Relaxed structures: amorphous SiO2/HfO2 with an oxide layer of 75% Y and 25% V

Each slab has the added oxide between SiO2 below and HfO2 above. Learned potentials melted, quenched and relaxed it. DFT then relaxed only its middle, for up to 12 steps.

A slab (Hf24O110Si24V2Y6), relaxed in r2SCAN:
166
Lattice="10.5 0 0 0 10.5 0 0 0 30" pbc="T T F"
O 3.967 4.629 5.401
O 3.258 1.998 5.636
O 1.226 3.705 5.692
O 4.621 7.228 5.734
Si 2.859 3.557 5.996
O 6.643 5.344 6.064
Si 5.016 5.669 6.148
O 9.304 4.615 6.444
O 6.356 9.007 6.399
O 9.648 1.973 6.465
O 8.404 7.239 6.502
O 3.869 9.921 6.453
O 8.76 9.915 6.625
Si 10.417 3.417 6.675
Si 4.815 8.59 6.668
Si 8.084 5.656 6.829
Si 3.644 0.997 6.883
Si 7.81 8.662 7.03
Si 8.967 0.831 7.413
O 5.014 1.647 7.472
O 2.965 3.715 7.607
O 4.716 5.544 7.726
O 2.458 1.23 8.025
O 7.546 1.38 7.971
O 0.539 3.223 8.194
O 4.599 8.04 8.197
O 2.336 6.853 8.381
O 8.011 5.58 8.457
Si 6.07 1.26 8.619
Si 2.073 2.758 8.56
Si 3.93 6.607 8.624
O 9.85 0.458 8.708
O 7.625 8.585 8.664
O 5.637 10.237 8.987
O 10.43 6.488 9.181
O 0.984 8.976 9.273
Si 1.232 7.356 9.464
Si 9.025 5.806 9.725
Si 6.652 9.254 9.778
Si 0.304 10.318 9.825
O 5.978 2.168 9.951
O 2.329 3.043 10.141
O 4.162 6.259 10.155
O 9.291 4.272 10.315
O 1.462 0.741 10.433
O 5.918 8.226 10.733
O 7.348 10.315 10.817
O 8.459 6.751 10.864
O 1.793 6.968 10.969
O 9.847 10.193 11.121
Si 1.714 2.068 11.312
Si 6.302 2.445 11.492
Si 3.269 6.546 11.48
O 8.104 2.125 11.623
Si 8.534 0.376 11.721
Si 9.35 3.51 11.736
O 0.265 2.677 11.847
O 6.082 3.993 11.761
O 3.616 5.188 12.321
O 3.91 7.81 12.307
Si 5.532 7.867 12.254
O 2.788 1.692 12.46
O 6.011 6.32 12.525
O 5.42 1.652 12.578
Si 5.191 4.923 12.78
O 8.877 4.513 12.882
Y 8.361 6.844 12.953
O 8.614 0.005 13.247
O 6.492 8.617 13.297
Si 4.042 1.284 13.473
O 10.496 6.854 13.486
O 4.367 10.299 13.999
O 5.207 4.405 14.265
O 9.082 2.315 14.428
Si 8.709 0.802 14.71
O 2.502 6.194 14.808
O 3.64 2.068 14.864
O 7.634 6.135 14.883
V 0.782 6.386 14.894
Y 8.599 4.2 15.147
Hf 6.009 9.6 15.118
O 7.185 0.675 15.239
O 9.802 0.08 15.621
O 0.072 4.993 15.564
Y 3.653 4.263 15.791
O 5.101 7.828 15.919
O 0.671 7.731 15.974
O 7.669 8.603 16.18
Hf 6.727 6.766 16.529
Y 2.931 7.657 16.596
Hf 3.528 1.208 16.789
O 5.105 10.375 16.782
Y 9.736 9.134 17.043
O 5.225 5.409 17.076
O 2.297 9.986 17.111
O 4.893 2.76 17.169
O 2.301 2.768 17.275
O 7.898 4.884 17.281
O 2.534 5.578 17.413
Hf 5.479 4.081 18.492
O 6.889 7.642 18.479
Hf 1.748 4.275 18.644
O 0.647 8.112 18.602
O 10.487 2.928 18.721
O 3.609 8.182 18.729
Y 5.501 9.448 18.678
Hf 8.884 4.196 18.84
O 0 0.077 18.947
O 7.158 2.829 18.895
O 10.417 5.482 18.926
O 3.889 0.589 18.975
Hf 1.912 9.657 19.081
O 3.667 3.686 19.322
O 6.966 0.359 19.9
O 5.312 5.719 19.947
Hf 0.177 1.597 20.21
O 8.014 5.197 20.236
O 2.065 5.771 20.207
Hf 0.308 7.006 20.196
Hf 3.458 1.953 20.347
Hf 3.711 6.883 20.307
Hf 7.099 6.926 20.325
V 7.094 1.906 20.401
O 1.921 0.564 20.555
O 1.703 3.009 20.722
O 8.928 7.877 20.725
O 8.8 2.498 20.756
O 5.476 2.594 20.785
O 5.401 8.238 20.794
O 1.929 8.279 20.808
O 0.121 1.723 22.431
O 3.626 1.723 22.436
O 7.122 1.725 22.434
O 0.124 6.972 22.431
O 3.625 6.973 22.434
O 7.119 6.974 22.436
O 0.125 4.248 22.627
O 3.626 4.25 22.627
O 7.12 4.251 22.628
O 0.123 9.5 22.626
O 3.626 9.5 22.627
O 7.121 9.502 22.626
Hf 1.876 3.135 22.914
Hf 5.373 3.133 22.918
Hf 8.872 3.135 22.916
Hf 1.874 8.386 22.913
Hf 5.374 8.383 22.917
Hf 8.873 8.386 22.916
Hf 0.124 0.473 24.016
Hf 3.626 0.469 24.018
Hf 7.124 0.471 24.018
Hf 0.125 5.72 24.015
Hf 3.625 5.72 24.018
Hf 7.122 5.719 24.02
O 1.87 1.766 24.388
O 5.377 1.764 24.394
O 8.876 1.764 24.391
O 1.877 4.572 24.441
O 5.372 4.57 24.449
O 8.873 4.57 24.442
O 1.871 7.014 24.385
O 5.373 7.013 24.392
O 8.875 7.011 24.386
O 1.876 9.824 24.439
O 5.375 9.821 24.445
O 8.873 9.822 24.442

A slab (Hf24O110Si24V2Y6), relaxed in r2SCAN:
166
Lattice="10.5 0 0 0 10.5 0 0 0 30" pbc="T T F"
O 2.502 4.258 5.341
O 5.231 5.897 5.564
O 10.445 3.09 5.76
Si 3.899 4.96 5.991
O 7.493 2.953 6.185
O 7.966 6.501 6.22
O 4.702 3.563 6.319
Si 1.437 3.488 6.354
Si 9.06 3.06 6.7
Si 6.396 6.218 6.707
O 0.376 6.528 6.733
O 2.119 2.193 7.019
O 3.147 6.063 6.964
Si 6.14 3.351 7.068
Si 9.309 6.097 7.103
O 9.16 4.525 7.345
O 6.425 4.864 7.645
O 5.918 7.503 7.563
O 9.197 1.808 7.734
O 1.319 4.409 7.714
Si 1.668 5.991 7.654
O 5.834 2.175 8.137
O 5.696 10.062 8.302
O 3.481 0.656 8.383
Si 2.323 1.757 8.571
O 9.209 6.753 8.551
Si 6.169 8.598 8.723
Si 5.029 0.92 8.802
O 7.749 8.847 8.914
O 0.892 1.212 9.092
O 1.892 6.64 9.133
Si 9.854 1.72 9.216
O 3.003 2.733 9.727
Si 8.768 7.826 9.671
O 9.895 3.145 9.932
O 5.161 8.299 9.931
O 9.048 0.715 10.152
O 9.931 8.789 10.205
O 5.184 1.255 10.408
O 7.855 4.696 10.544
O 10.433 5.563 10.499
Si 1.379 6.216 10.659
Si 9.414 4.362 10.825
Si 3.865 2.107 10.99
O 8.082 7.163 10.991
O 5.677 6.189 11.175
Si 9.614 10.066 11.169
Si 5.173 7.722 11.432
O 3.03 0.787 11.483
Si 7.216 5.868 11.484
O 1.231 7.595 11.52
O 2.204 5.219 11.734
O 0.544 0.039 11.774
O 3.701 7.449 12.011
O 4.309 3.122 12.105
O 8.533 9.904 12.294
O 9.503 4.138 12.423
O 5.915 8.757 12.374
Si 1.923 0.253 12.48
Y 6.642 0.276 12.539
O 7.432 2.379 12.558
Si 2.317 7.797 12.674
O 7.169 5.451 13.045
O 2.416 9.339 13.198
Si 8.712 2.995 13.308
Si 2.417 5.106 13.369
O 9.999 2.02 13.56
O 1.995 1.273 13.745
Y 5.67 3.656 13.697
O 1.95 6.703 13.883
O 1.477 3.899 13.959
O 3.866 5.097 14.121
O 5.332 1.532 14.249
Si 0.908 2.397 14.254
O 8.115 3.561 14.692
O 4.747 8.117 14.758
O 6.755 10.234 14.783
O 7.842 7.791 14.852
Y 7.99 5.675 15.115
V 6.434 8.642 15.203
O 0.89 9.608 15.418
Y 3.233 9.849 15.413
O 0.724 1.986 15.797
Hf 4.047 6.488 15.875
V 5.871 1.392 15.966
O 5.976 5.712 16.003
Si 0.636 0.425 16.332
O 5.747 3.047 16.284
O 2.351 5.501 16.518
Y 0.865 7.354 16.541
O 2.869 8.063 16.479
O 4.63 0.516 16.764
O 9.499 5.783 16.753
O 6.169 8.702 16.868
O 9.783 0.263 17.146
O 7.111 0.827 17.073
O 2.051 0.369 17.195
Y 5.957 4.732 17.984
O 4.275 6.321 18.041
Hf 6.258 10.113 18.444
O 0.902 3.631 18.526
O 4.124 3.68 18.51
O 7.944 3.824 18.52
Hf 9.739 4.839 18.485
Hf 2.609 5.061 18.495
O 0.866 6.198 18.514
O 0.789 8.702 18.516
O 7.924 8.742 18.622
O 4.302 9.225 18.824
Hf 9.541 9.995 18.924
Hf 2.424 10.092 19.003
O 5.784 1.352 19.491
O 8.161 0.68 19.644
O 0.562 0.584 19.674
O 6.221 6.379 19.701
O 9.35 6.211 19.941
Hf 4.485 7.511 19.923
O 2.877 1.248 19.967
Hf 7.703 2.522 20.086
Hf 4.367 2.562 20.144
O 2.749 6.39 20.113
Hf 0.856 7.427 20.147
Hf 1.011 2.44 20.162
Hf 7.785 7.523 20.194
O 9.618 3.325 20.535
O 2.568 3.702 20.643
O 6.085 3.653 20.642
O 9.657 8.724 20.648
O 2.416 8.826 20.625
O 6.127 8.826 20.598
O 0.84 2.394 22.265
O 4.337 2.394 22.266
O 7.839 2.397 22.264
O 0.841 7.645 22.267
O 4.338 7.645 22.268
O 7.842 7.646 22.267
O 0.845 4.922 22.462
O 4.344 4.921 22.461
O 7.845 4.923 22.459
O 0.844 10.17 22.461
O 4.343 10.17 22.462
O 7.844 10.171 22.459
Hf 6.094 3.807 22.749
Hf 9.594 3.808 22.749
Hf 2.594 3.806 22.751
Hf 2.593 9.057 22.753
Hf 6.093 9.058 22.75
Hf 9.593 9.058 22.752
Hf 0.844 1.143 23.849
Hf 4.344 1.143 23.85
Hf 7.844 1.144 23.848
Hf 0.846 6.393 23.852
Hf 4.346 6.391 23.852
Hf 7.845 6.392 23.851
O 2.59 2.436 24.224
O 6.091 2.437 24.22
O 9.591 2.437 24.221
O 2.591 7.686 24.227
O 6.091 7.687 24.223
O 9.593 7.687 24.225
O 2.596 5.244 24.276
O 6.096 5.246 24.275
O 9.595 5.246 24.275
O 2.594 10.495 24.276
O 6.095 10.496 24.274
O 9.594 10.496 24.275

A slab (Hf24O110Si24V2Y6), relaxed in r2SCAN:
166
Lattice="10.5 0 0 0 10.5 0 0 0 29" pbc="T T F"
O 4.016 4.548 5.088
O 1.372 5.433 5.207
O 9.2 5.596 5.16
O 5.059 8.904 5.169
O 6.581 5.103 5.294
O 3.246 7.139 5.267
O 7.426 7.683 5.333
O 7.062 10.428 5.406
O 5.934 2.507 5.452
O 2.529 9.743 5.546
O 8.515 2.015 5.555
O 0.161 3.307 5.728
Si 2.9 5.617 5.675
Si 7.759 6.128 5.742
Si 5.436 4.038 5.759
Si 3.629 8.592 5.839
Si 6.535 8.962 5.835
O 0.315 0.647 5.858
Si 0.003 4.905 5.881
Si 7.073 1.446 5.985
Si 9.963 1.967 6.258
Si 1.467 10.311 6.631
O 2.956 5.472 7.301
O 0.84 8.974 7.349
O 5.168 4.098 7.375
O 7.894 6.068 7.353
O 10.377 5.223 7.48
O 3.792 8.636 7.475
O 6.391 8.9 7.474
O 7.075 1.338 7.604
O 2.117 0.875 7.705
O 5.305 6.587 7.834
O 9.82 1.981 7.878
Si 4.356 5.309 8.099
O 4.625 1.343 8.183
Si 5.158 8.145 8.216
Si 9.157 5.873 8.333
Si 10.428 8.749 8.688
O 9.381 10.004 8.741
O 9.63 7.363 8.777
Si 3.175 1.228 8.885
Si 6.05 1.598 8.851
Si 9.751 1.026 9.175
O 9.011 4.901 9.624
O 4.153 5.022 9.644
O 3.105 2.627 9.723
O 5.79 2.922 9.804
O 5.111 8.323 9.806
O 6.349 0.423 9.939
O 3.023 0 9.96
O 0.642 0.984 9.998
O 0.894 8.856 9.986
O 8.715 1.576 10.29
Si 4.32 3.557 10.346
Si 1.521 10.236 10.581
Si 9.466 4.859 11.179
Si 5.206 8.123 11.403
Si 6 0.548 11.497
O 6.137 6.87 11.744
O 0.435 4.94 11.762
Si 8.599 1.892 11.864
O 4.302 3.878 11.901
O 8.585 6.019 11.885
O 4.669 1.235 12.013
O 8.939 3.469 12.012
O 5.903 9.503 12.052
O 3.784 8.057 12.154
O 1.593 10.227 12.153
O 7.038 1.591 12.264
Si 7.218 6.181 12.719
O 9.332 0.957 12.946
Y 3.477 10.181 13.016
O 6.735 4.78 13.364
Y 5.338 3.036 13.495
Y 2.356 6.972 13.635
Y 10.367 4.418 13.886
O 3.339 1.797 14.087
O 7.576 7.002 14.065
O 0.537 2.215 14.217
O 0.257 6.521 14.183
Si 9.935 1.008 14.484
O 2.493 8.963 14.481
O 2.012 4.22 14.692
O 10.449 10.012 14.86
V 2.205 2.512 15.079
Y 9.492 7.889 15.133
O 8.596 4.143 15.335
O 3.45 6.533 15.296
O 5.229 4.355 15.379
Hf 7.087 5.341 15.525
O 8.949 1.475 15.661
O 6.311 1.575 15.888
O 3.925 0.02 16.123
Hf 1.749 9.788 16.086
O 1.293 1.341 16.38
Hf 3.558 4.948 16.356
O 3.119 2.84 16.502
O 7.99 6.913 16.489
O 0.742 8.061 16.539
V 5.342 0.581 16.86
Hf 8.125 2.635 17.068
O 6.963 4.282 17.462
O 1.877 4.649 17.727
O 6.205 9.755 17.742
Hf 1.333 2.68 18
O 9.76 3.472 17.955
O 4.345 5.466 18.091
O 2.136 9.596 18.055
O 9.518 9.364 18.151
O 5.17 1.486 18.305
Y 7.714 8.009 18.308
Hf 0.698 8.062 18.56
O 7.93 1.366 18.752
O 9.657 6.688 18.908
O 2.807 2.031 19.1
O 0.459 1.311 19.232
Hf 6.02 4.921 19.297
O 6.508 6.72 19.366
O 2.134 7.016 19.373
Hf 9.569 4.835 19.523
Hf 2.702 5.2 19.523
Hf 6.053 0.209 19.624
Hf 9.405 0.184 19.599
Hf 2.402 0.224 19.684
O 7.801 4.124 20.097
O 0.884 4.153 20.072
O 7.662 9.516 20.125
O 4.282 9.88 20.062
O 4.342 4.183 20.209
O 0.702 9.41 20.181
O 2.523 0.127 21.778
O 6.026 0.125 21.776
O 9.522 0.126 21.781
O 2.524 5.374 21.767
O 6.026 5.375 21.766
O 9.524 5.374 21.765
O 2.524 2.845 21.965
O 6.021 2.847 21.966
O 9.522 2.847 21.967
O 2.524 8.1 21.97
O 6.023 8.099 21.97
O 9.524 8.099 21.971
Hf 0.774 3.961 22.247
Hf 4.273 3.96 22.25
Hf 7.772 3.961 22.248
Hf 0.774 9.214 22.263
Hf 4.274 9.212 22.26
Hf 7.773 9.213 22.261
Hf 2.523 1.377 23.36
Hf 6.023 1.375 23.359
Hf 9.522 1.379 23.362
Hf 2.523 6.622 23.352
Hf 6.023 6.622 23.352
Hf 9.523 6.621 23.353
O 0.774 0.08 23.738
O 4.277 0.078 23.734
O 7.771 0.08 23.737
O 0.773 5.326 23.723
O 4.274 5.326 23.723
O 7.776 5.327 23.723
O 0.773 2.522 23.777
O 4.271 2.52 23.781
O 7.771 2.522 23.778
O 0.773 7.766 23.782
O 4.272 7.766 23.782
O 7.771 7.767 23.781

A slab (Hf24O110Si24V2Y6), relaxed in r2SCAN:
166
Lattice="10.5 0 0 0 10.5 0 0 0 30" pbc="T T F"
O 6.726 3.791 5.411
O 4.233 2.712 5.481
O 1.91 1.123 5.871
O 9.252 4.657 5.907
Si 5.255 3.833 6.096
O 4.84 5.424 6.075
O 0.233 6.815 6.224
O 0.331 9.541 6.246
Si 3.357 1.663 6.397
Si 7.985 3.82 6.439
O 4.16 0.255 6.625
O 8.543 8.26 6.7
O 8.288 2.269 6.758
Si 10.364 5.351 6.863
Si 10.164 8.204 6.859
Si 1.011 0.326 6.972
O 1.026 4.237 7.006
O 6.202 9.382 7.099
O 4.175 7.852 7.231
Si 4.406 6.244 7.441
Si 4.647 9.438 7.478
O 10.489 1.35 7.678
O 2.946 2.609 7.679
O 5.408 3.419 7.693
O 7.623 4.59 7.83
O 3.037 5.492 7.832
Si 7.622 9.087 7.753
Si 8.918 1.454 7.996
Si 2.288 4.052 8.007
O 8.337 10.475 8.09
O 1.908 10.267 8.196
O 9.9 5.67 8.395
O 10.433 8.205 8.474
O 5.475 5.844 8.649
Si 6.268 4.406 8.682
O 4.267 9.809 9.02
O 7.386 8.302 9.138
O 8.599 2.178 9.393
Si 10.288 6.881 9.401
O 1.823 3.774 9.526
Si 2.799 10.289 9.536
O 2.892 1.261 10.13
O 6.634 3.86 10.127
O 1.22 6.621 10.182
Si 2.267 2.674 10.638
O 9.174 7.029 10.582
Si 8.056 8.277 10.596
Si 7.956 3.03 10.683
O 2.189 9.24 10.664
O 8.726 9.622 11.063
O 0.915 2.233 11.439
O 8.94 4.102 11.438
V 1.848 7.692 11.449
O 3.356 3.384 11.564
O 6.888 7.758 11.628
O 7.399 1.946 11.726
O 3.185 7.138 12.377
O 0.591 7.622 12.497
Y 8.425 0.465 12.676
Y 9.807 5.469 12.773
Si 0.666 2.462 13.029
Si 6.991 7.657 13.218
O 0.894 4.061 13.339
O 9.84 1.77 13.515
Y 3.511 3.602 13.567
O 7.399 6.081 13.573
O 8.288 8.561 13.639
O 2.007 1.773 13.762
O 5.686 3.92 13.88
O 3.316 9.79 13.85
O 5.708 8.184 14.027
Hf 3.55 7.885 14.291
O 4.316 1.67 14.525
Si 6.637 4.99 14.547
Si 3.002 0.719 14.561
O 3.283 5.564 14.899
O 7.431 0.043 15.011
Si 8.522 9.265 15.133
O 10.052 9.656 15.145
O 9.823 5.788 15.245
O 1.764 7.905 15.21
O 7.767 4.091 15.332
O 5.797 5.865 15.644
Y 6.057 2.064 15.783
O 2.315 0.365 15.986
Si 4.345 5.25 16.113
Si 9.064 4.692 16.2
O 4.371 7.963 16.187
O 7.862 8.326 16.238
Hf 5.985 9.104 16.179
Y 1.289 6.106 16.438
Hf 1.078 9.391 16.391
O 4.663 3.693 16.454
O 10.148 3.556 16.555
O 5.158 0.312 16.667
O 3.48 5.634 17.449
O 8.553 5.08 17.712
O 10.034 10.054 17.746
O 1.194 8.014 17.839
O 6.089 2.218 18.22
O 0.818 5.195 18.317
O 6.104 8.994 18.253
O 3.51 2.052 18.449
O 3.367 9.207 18.418
O 8.734 1.939 18.465
O 5.863 5.449 18.494
Y 4.561 7.322 18.513
Hf 9.916 3.692 18.619
Hf 4.697 3.757 18.649
Hf 4.489 0.312 18.716
O 0.65 1.898 18.665
V 9.851 0.582 19.001
O 8.333 7.288 19.69
Hf 7.304 5.606 19.846
Hf 1.881 8.827 19.831
Hf 7.216 2.058 19.894
O 3.132 4.043 19.922
O 8.342 0.119 19.958
Hf 2.145 2.171 19.973
O 8.357 3.862 20.031
Hf 1.74 5.622 20.014
O 3.062 7.151 20.015
Hf 7.231 8.848 19.968
O 2.934 0.31 20.191
O 5.797 0.329 20.304
O 0.39 10.464 20.307
O 5.8 3.6 20.386
O 0.59 3.76 20.426
O 5.869 7.303 20.408
O 0.586 7.269 20.454
O 1.717 1.995 22.043
O 6.967 1.998 22.042
O 1.715 5.485 22.044
O 6.966 5.488 22.044
O 1.713 8.986 22.04
O 6.963 8.991 22.038
O 4.44 1.988 22.242
O 9.688 1.989 22.236
O 4.438 5.486 22.243
O 9.688 5.488 22.24
O 4.435 8.984 22.236
O 9.687 8.989 22.23
Hf 0.301 0.239 22.522
Hf 5.549 0.236 22.524
Hf 0.304 3.739 22.526
Hf 5.554 3.738 22.53
Hf 0.3 7.238 22.523
Hf 5.549 7.236 22.526
Hf 2.965 1.985 23.63
Hf 8.216 1.987 23.626
Hf 2.964 5.483 23.631
Hf 8.215 5.488 23.629
Hf 2.963 8.982 23.627
Hf 8.214 8.988 23.622
O 1.667 0.239 23.996
O 4.108 0.23 24.049
O 6.918 0.241 23.995
O 9.36 0.236 24.047
O 1.671 3.738 24.004
O 6.921 3.741 24.005
O 9.363 3.736 24.05
O 1.667 7.235 23.999
O 6.919 7.242 23.997
O 9.36 7.241 24.048
O 4.113 3.734 24.056
O 4.108 7.235 24.054

A slab (Hf24O110Si24V2Y6), relaxed in r2SCAN:
166
Lattice="10.5 0 0 0 10.5 0 0 0 30" pbc="T T F"
O 2.177 1.953 5.23
O 4.917 3.121 5.492
O 10.025 1.533 5.648
O 7.594 2.522 5.744
O 1.139 9.95 5.75
O 7.888 10.375 5.877
Si 1.027 1.058 6.008
Si 3.613 2.255 6.003
O 4.228 0.771 6.176
Si 8.544 1.323 6.292
Si 6.32 3.353 6.329
O 6.665 4.953 6.336
O 7.317 7.693 6.274
O 0.892 7.412 6.488
O 9.104 5.886 6.609
O 3.289 8.769 6.628
O 0.946 4.78 6.83
Si 1.653 8.799 6.797
Si 7.544 6.204 6.916
Si 7.343 9.203 6.877
Si 0.102 6.146 7.138
Si 4.272 9.977 7.146
O 3.107 3.1 7.303
O 5.803 9.532 7.268
O 1.308 1.248 7.613
O 6.145 2.661 7.807
Si 2.081 4.221 7.838
O 8.712 1.345 7.937
O 3.034 5.487 8.193
O 8.376 9.32 8.157
O 1.35 9.315 8.338
O 3.615 0.023 8.531
O 7.179 6.339 8.495
Si 2.012 0.276 8.725
O 10.498 6.438 8.718
Si 8.544 0.18 9.061
O 1.499 3.714 9.267
Si 6.354 2.193 9.377
O 4.92 7.013 9.36
O 7.086 0.733 9.59
Si 3.627 6.074 9.605
Si 6.473 7.059 9.792
Si 0.827 6.805 10.046
O 2.409 7.082 10.039
O 4.91 2.102 10.122
O 7.317 3.263 10.174
O 9.525 0.032 10.269
O 1.533 0.229 10.3
O 6.63 8.562 10.44
O 9.943 3.022 10.54
O 0.21 8.193 10.534
Si 0.762 3.947 10.688
O 4.001 5.059 10.764
Si 0.313 9.76 10.823
O 0.499 5.531 10.979
O 7.053 6.133 11.008
Si 8.504 3.134 11.288
O 5.25 0.097 11.668
Si 4.659 1.597 11.682
Si 6.16 9.303 11.861
O 1.622 3.525 11.998
O 8.715 4.509 12.127
O 3.1 1.288 12.168
O 8.245 1.945 12.313
Si 8.032 5.927 12.316
O 0.007 9.617 12.431
O 5.222 2.745 12.636
Y 5.068 4.842 12.585
O 9.079 7.17 12.708
O 7.491 9.7 12.713
O 5.326 8.249 12.83
V 1.868 2.167 13.083
O 0.369 1.418 13.337
Si 10.165 8.267 13.38
Hf 8.951 0.57 13.532
O 6.928 5.835 13.474
O 3.598 5.761 13.921
O 1.023 7.743 14.037
Y 3.398 8.077 14.188
Y 7.153 7.916 14.303
O 2.457 2.628 14.533
O 9.276 9.12 14.45
Si 2.887 5.423 15.345
O 8.656 0.996 15.391
O 1.336 5 15.433
O 8.771 7.022 15.718
O 4.009 9.351 15.663
O 6.809 9.559 15.711
O 5.986 7.075 16.001
O 2.897 6.898 16.11
Y 0.461 7.026 16.325
O 3.685 4.507 16.414
Hf 8.656 9.59 16.571
O 7.586 4.354 16.732
Y 1.763 3.071 16.804
Hf 5.389 8.834 16.91
O 0.365 1.447 17.085
Hf 7.582 6.213 17.076
O 0.009 9.065 17.058
Y 8.724 2.57 17.171
O 10.326 4.035 17.474
O 6.503 1.912 17.605
O 3.69 1.909 17.714
O 7.628 8.319 17.946
O 8.696 0.273 18.189
V 5.115 2.748 18.169
Hf 3.506 5.803 18.18
O 1.546 6.777 18.342
O 9.219 6.349 18.366
O 4.836 7.408 18.378
O 5.09 4.407 18.539
Hf 0.404 0.16 18.565
O 2.152 9.645 18.61
O 2.172 4.316 18.673
O 5.308 10.044 18.707
Hf 0.339 5.067 19.03
Hf 3.466 0.436 19.505
Hf 7.099 0.754 19.459
O 1.683 1.504 19.613
O 8.453 2.343 19.55
O 5.23 1.986 19.765
Hf 8.711 7.817 19.861
O 10.4 9.09 19.922
Hf 1.78 8.03 20.021
Hf 5.462 8.23 20.14
O 3.308 6.415 20.221
O 6.953 6.684 20.263
O 7.227 9.345 20.312
O 0.026 6.616 20.397
O 3.589 9.118 20.527
O 0.023 4.017 20.815
O 3.467 3.816 21.245
O 6.947 3.932 21.221
O 3.452 1.294 21.393
O 7.014 1.372 21.419
O 10.413 1.554 21.505
Hf 1.706 2.719 21.495
Hf 8.722 2.872 21.537
Hf 5.229 2.988 21.717
O 1.705 7.346 22.019
O 5.207 7.345 22.014
O 8.72 7.341 22.018
Hf 3.477 5.811 22.216
Hf 6.982 5.809 22.216
Hf 10.477 5.808 22.218
O 1.726 4.822 22.715
O 5.227 4.825 22.713
O 8.726 4.819 22.723
O 1.71 9.916 22.696
O 5.216 9.918 22.684
O 8.71 9.912 22.699
Hf 3.457 0.517 23.233
Hf 6.958 0.516 23.245
Hf 10.456 0.514 23.243
O 8.717 1.848 23.416
O 1.716 1.853 23.398
O 5.214 1.852 23.4
Hf 1.713 8.248 23.825
Hf 8.716 8.245 23.826
Hf 5.214 8.253 23.82
O 3.466 6.998 23.957
O 6.967 7 23.954
O 10.467 6.994 23.963
O 3.469 9.439 24.536
O 6.956 9.438 24.545
O 10.462 9.434 24.545
